Computed properties of Rb2HfBr6 (I4/m)

Rb2HfBr6 was derived from Rb2ZrBr6 (I4/m; itself a constructed crystal) by replacing Zr by Hf.

We optimised the atoms and lattice with plane-wave PBEsol in our DFT code, keeping the symmetry. We then ran G0W0@HSE06 (VASP) on the result. For comparison we relaxed it with the machine-learned potential PET-OMat-S.

Computing times, on virtual CPUs of a shared AMD EPYC server
Method | k-points | One run
PBEsol (our DFT code) | 5×5×5 | 37 s on 1 CPU
r2SCAN (our DFT code) | 5×5×5 | 36 s on 1 CPU
TASK (GPAW) | 5×5×5 | not given
B1WC (VASP) | 3×3×3 | not given
HSE06 (VASP) | 3×3×3 | not given
G0W0@HSE06 (VASP) | 2×2×2 | not given
evGW0@r2SCAN (VASP) | 2×2×2 | not given
PET-OMat-S | n/a | under 1 s on 1 CPU
One run is the wall time to compute the 9-atom cell from scratch, at fixed geometry with those k-points, plus any analysis of its bands, orbitals and charges, which differs between methods.

The G0W0@HSE06 gap is rough, as its basis and k-mesh aren't fully converged. The formation energy's elemental references include the Br2 molecule.

Band gap (eV): PBEsol gives 3.15, G0W0@HSE06 gives 5.84
Formation energy (eV/atom): PBEsol gives −1.781, PET-OMat-S gives −1.795
Volume per atom (Å³): PBEsol gives 33.21, PET-OMat-S gives 37.27
Bulk modulus (GPa): PBEsol gives 11, PET-OMat-S gives 7
Mean electronic permittivity: PBEsol gives 3.51

In PBEsol the gap is nearly direct; the valence edge is mainly Br p; the conduction edge is mainly Hf d. The self-consistent evGW0@r2SCAN in the program VASP gives a band gap of 5.98 eV. Local-orbital LDA in the program SIESTA disagrees on the volume per atom, giving 30.38 Å³.

At 0 K, PBEsol finds no imaginary vibration at the zone centre, though local-orbital LDA in the program SIESTA finds a vibration that is very soft or unstable.

The crystal is tetragonal (I4/m). Its primitive cell in extended XYZ format, in Å:
9
Lattice="-3.7305 3.7305 5.3693 3.7305 -3.7305 5.3693 3.7305 3.7305 -5.3693" pbc="T T T"
Br 0 0 2.603
Br 0 0 8.135
Br 1.64 2.015 0
Br 2.09 1.716 5.369
Br 5.446 1.64 0
Br -1.716 2.09 5.369
Rb 0 3.73 2.685
Rb 3.73 0 2.685
Hf 0 0 0